Relaxed structures from a DFT study of interstitial H in amorphous In-Zn oxide (In:Zn = 1:5)

They can include metastable forms and reference structures, such as a clean host or a free molecule. Learned potentials proposed many of the starting structures, and made any amorphous part.

A periodic cell (HIn12O78Zn60, charge -1), relaxed in HSE06:
151
Lattice="12.2209 0 0 0 12.2209 0 0 0 12.2209" pbc="T T T"
O 5.266 6.729 0.014
Zn 7.604 1.165 0.075
In 4.833 11.467 0.202
Zn 3.501 5.827 0.315
O 5.633 1.851 0.397
Zn 10.436 6.082 0.502
O 0.28 10.048 0.484
Zn 3.597 2.132 0.647
O 2.793 3.926 0.626
Zn 6.545 5.401 0.619
O 0.144 5.723 0.646
O 11.912 0.62 0.728
Zn 1.43 11.725 0.745
Zn 10.271 1.919 0.842
In 10.663 11.14 0.906
Zn 0.363 3.773 1.021
Zn 1.2 8.224 0.969
O 9.115 0.284 1.142
O 10.292 7.951 1.087
O 8.434 5.759 1.21
O 7.062 9.139 1.222
In 4.952 8.425 1.281
O 3.04 7.466 1.454
Zn 8.35 7.756 1.637
O 10.793 3.32 2.028
O 5.359 4.697 1.991
O 4.866 10.558 2.1
O 7.96 2.775 2.19
In 5.907 2.763 2.359
O 3.785 2.371 2.623
Zn 2.978 4.234 2.618
Zn 9.105 4.456 2.615
O 1.935 11.769 2.648
Zn 0.21 5.82 2.674
Zn 8.55 1.003 2.816
O 0.625 7.77 2.844
Zn 6.599 10.157 2.909
O 1.027 4.064 2.978
O 10.822 10.519 2.952
O 5.772 7.562 3.078
In 10.816 8.203 3.264
Zn 2.566 7.537 3.394
Zn 3.442 10.788 3.377
Zn 5.12 5.846 3.549
O 10.653 6.038 3.46
O 8.738 8.642 3.461
O 7.497 11.768 3.497
Zn 0.204 11.504 3.555
Zn 11.379 2.541 3.78
In 2.6 1.329 3.928
O 3.132 5.755 3.87
Zn 9.065 10.593 3.88
O 0.539 1.194 4.255
O 9.697 1.525 4.283
O 2.991 9.166 4.312
O 6.215 2.159 4.372
Zn 7.13 7.968 4.401
O 8.544 4.56 4.596
Zn 6.053 0.192 4.704
O 4.03 12.21 4.715
Zn 8.074 2.712 4.787
O 6.384 9.736 4.941
Zn 1.204 4.127 4.976
Zn 10.366 5.166 5.18
O 5.311 4.906 5.255
O 2.757 2.962 5.371
Zn 4.782 3.059 5.433
O 0.385 10.889 5.418
O 11.539 3.629 5.479
O 10.878 8.256 5.486
Zn 4.631 9.164 5.5
Zn 1.889 9.822 5.836
O 9.316 10.989 5.775
Zn 7.111 5.144 5.862
Zn 3.458 5.732 5.89
O 1.216 5.761 6.046
Zn 0.173 7.279 6.05
Zn 0.869 0.478 6.094
O 7.435 7.057 6.062
In 9.688 0.724 6.209
Zn 11.016 10.049 6.311
O 4.154 7.469 6.426
Zn 9.269 7.534 6.588
O 6.301 12.137 6.61
O 8.45 2.237 6.713
O 3.532 10.194 6.855
In 7.479 10.436 6.875
O 11.502 1.049 7.071
O 10.131 5.817 7.123
In 4.236 12.153 7.054
O 4.825 2.133 7.178
O 1.203 8.448 7.204
O 2.323 0.781 7.314
Zn 11.661 2.972 7.327
Zn 5.872 7.298 7.284
Zn 9.104 4.08 7.576
Zn 6.701 2.28 7.682
O 7.208 4.296 7.651
O 3.181 4.918 7.719
In 2.91 2.786 7.77
Zn 3.09 8.472 7.781
O 9.011 9.07 7.758
O 6.13 9.171 7.858
Zn 1.214 5.285 7.954
O 11.457 10.625 8.107
O 0.981 3.367 8.413
Zn 12.188 0.143 8.66
O 8.184 11.521 8.665
O 10.291 3.228 8.818
Zn 0.318 9.132 8.803
O 5.602 6.392 8.994
Zn 7.681 8.402 9.017
Zn 3.756 5.988 9.205
Zn 7.046 5.214 9.341
In 10.349 6.534 9.293
O 4.672 11.776 9.293
O 0.117 5.878 9.447
O 8.345 6.658 9.404
Zn 4.994 9.834 9.376
In 9.85 10.582 9.431
O 7.08 1.855 9.575
O 3.742 8.153 9.553
Zn 6.623 12.165 9.599
Zn 9.214 1.73 9.713
O 11.009 8.463 9.845
O 1.733 9.996 9.756
O 1.268 0.293 10.039
O 10.627 0.401 9.976
H 1.5 10.93 9.984
Zn 3.143 0.6 10.097
O 3.72 2.539 10.054
Zn 11.613 4.03 10.079
O 6.649 9.122 10.462
Zn 5.502 7.571 10.564
Zn 5.665 2.733 10.707
O 2.676 5.562 10.729
Zn 2.275 3.639 10.869
O 10.183 5.19 11.01
Zn 2.55 8.808 11.025
Zn 12.14 1.171 11.085
O 6.745 4.37 11.106
Zn 0.999 6.581 11.15
O 0.434 3.054 11.392
Zn 8.634 4.194 11.455
O 9.617 10.187 11.521
O 9.035 2.342 11.606
O 6.713 11.763 11.608
Zn 11.165 8.782 11.733
O 4.159 9.597 11.846
Zn 7.674 10.034 11.834
O 3.095 0.362 12.201
